Relaxed surfaces of Ta7LuCu6O22 (C2)

Miller indices refer to the conventional cell with roughly a = 6.4 Å, b = 10.7 Å, c = 12.7 Å, beta = 90.2°. A slab's termination, or an adsorbate's site, needn't be the most stable one. Unless it was free, the lattice is the bulk crystal's, which may come from another functional.

A (001) slab (6 Cu, 1 Lu, 22 O and 7 Ta atoms), relaxed in r2SCAN+U with the first 15 atoms held:
36
Lattice="6.205 0 0 -2.9057 5.4826 0 0 0 27.9719" pbc="T T F"
O 3.237 1.832 11.66
Ta 1.202 1.668 11.937
O -0.561 2.495 11.872
O 1.764 3.652 11.874
O -0.619 5.083 11.909
Ta 4.186 0.062 11.963
Ta 4.093 3.667 11.971
O -0.011 0.056 12.118
O 1.403 1.687 13.837
O 4.153 0.36 13.856
O 3.973 3.486 13.877
Cu 0.062 1.564 15.133
Lu 3.165 1.847 15.151
Cu -1.568 4.695 15.151
Cu 1.962 4.722 15.169
Cu 1.144 3.18 7.581
O 2.444 4.501 7.579
O -0.152 1.819 7.782
Cu -1.205 3.002 8.761
Ta 5.966 0.199 8.86
Cu 2.554 2.478 9.411
O 3.874 4.007 9.864
O 4.519 0.328 9.98
O 1.191 1.2 9.973
O 2.014 0.468 16.401
O 4.971 1.69 16.458
O 2.459 3.515 16.495
Ta 5.186 1.87 18.256
Ta 2.359 3.702 18.308
O -1.555 3.73 18.359
O 0.83 4.781 18.418
O 0.889 2.259 18.59
O 6.013 0.073 18.659
Ta 1.943 0.215 18.696
O 3.278 1.852 18.796
O 1.928 0.102 20.417

A (112) slab (18 Cu, 3 Lu, 66 O and 21 Ta atoms), relaxed in r2SCAN+U with the first 36 atoms held:
108
Lattice="6.205 0 0 -0.3778 16.7847 0 0 0 26.7338" pbc="T T F"
O 5.822 4.656 11.846
O 3.23 10.586 11.778
Ta 1.626 4.777 11.942
Ta 0.536 13.232 11.865
O 3.791 15.637 11.958
Cu 1.239 8.842 12.065
Cu 3.987 8.864 12.06
O 2.566 13.236 12.086
O 5.138 1.984 12.256
O 3.524 4.517 12.327
O 4.813 7.17 12.311
O 4.979 12.622 12.423
Lu 5.568 16.734 12.668
Cu 2.466 16.563 12.896
O 0.433 14.802 12.962
O 1.204 6.373 13.17
O 1.088 11.893 13.328
Ta 5.018 3.548 13.361
O 1.141 3.611 13.436
Ta 3.423 11.908 13.354
O 1.503 0.842 13.647
O 0.505 8.898 13.81
Cu 2.684 7.298 13.904
Ta 5.795 7.14 14.067
O 3.467 2.858 14.315
O 5.141 5.297 14.425
O 4.913 10.931 14.393
O 2.615 10.477 14.594
Cu 3.865 15.02 14.635
O 4.58 16.747 14.641
O 4.187 8.096 14.741
O 3.346 13.228 14.732
Cu 1.19 15.017 14.667
Ta 0.606 10.7 14.799
Ta 1.704 2.27 14.899
O 5.874 2.587 14.955
O 4.309 0.143 6.463
O 2.908 7.802 7.649
Cu 0.743 12.426 7.731
O -0.226 13.982 7.749
O 0.707 2.485 7.94
O 0.041 7.803 7.88
O 1.426 16.137 7.907
Ta 3.586 0.003 8.023
O 1.732 5.477 8.033
O 1.674 10.904 8.109
Cu 4.531 12.863 8.222
Ta 4.5 8.386 8.324
Cu 5.582 3.536 8.603
Lu 2.361 3.551 8.637
O 3.537 1.695 8.857
O 4.19 10.16 8.889
Ta 1.46 6.988 8.979
Ta 0.178 15.313 9.098
O 4.191 15.489 9.068
Cu 0.409 1.296 9.295
O 4.286 4.598 9.358
Cu 5.607 11.053 9.718
O 3.416 12.484 9.718
Ta 2.36 10.679 9.786
O 4.342 7.634 9.926
O 0.131 6.291 10.125
O 1.727 8.872 10.129
O 1.716 14.585 10.126
Cu 4.468 1.919 10.497
O 5.545 14.043 10.495
O -0.033 16.677 10.496
O 1.672 3.515 10.596
O 0.908 11.719 10.61
O 2.557 6.15 10.686
Ta 3.552 14.195 10.694
Ta 4.539 5.787 10.81
O 0.352 7.046 15.936
Ta 3.844 9.736 15.905
Ta 4.888 1.285 16.03
O 0.938 11.928 16.126
O 2.897 1.221 16.199
Cu 1.093 5.379 16.22
Cu 4.694 5.127 16.269
O 5.839 9.549 16.25
O 1.838 3.682 16.364
O 0.553 0.964 16.585
O 1.65 15.228 16.572
O 2.312 8.932 16.694
Lu 2.573 13.059 16.933
O 3.792 11.204 17.112
O 4.206 16.4 17.102
O 4.689 2.58 17.588
Ta 0.608 8.316 17.603
Ta 1.488 16.733 17.767
Ta 2.756 3.286 17.995
O 3.969 4.962 18.028
O 4.962 7.732 18.095
O 4.411 13.814 18.066
Cu -0.062 3.545 18.399
Cu 5.212 10.895 18.363
Cu -0.074 13.272 18.503
O 1.756 7.133 18.569
O 2.355 1.592 18.695
Ta 4.448 15.556 18.659
Ta 3.595 6.662 18.869
O 0.507 9.659 18.891
O 1.702 13.037 18.86
O 0.004 16.299 18.909
O 1.613 4.174 19.092
Cu 1.266 11.299 19.109
O 2.719 15.945 19.213
O 3.904 6.493 20.552
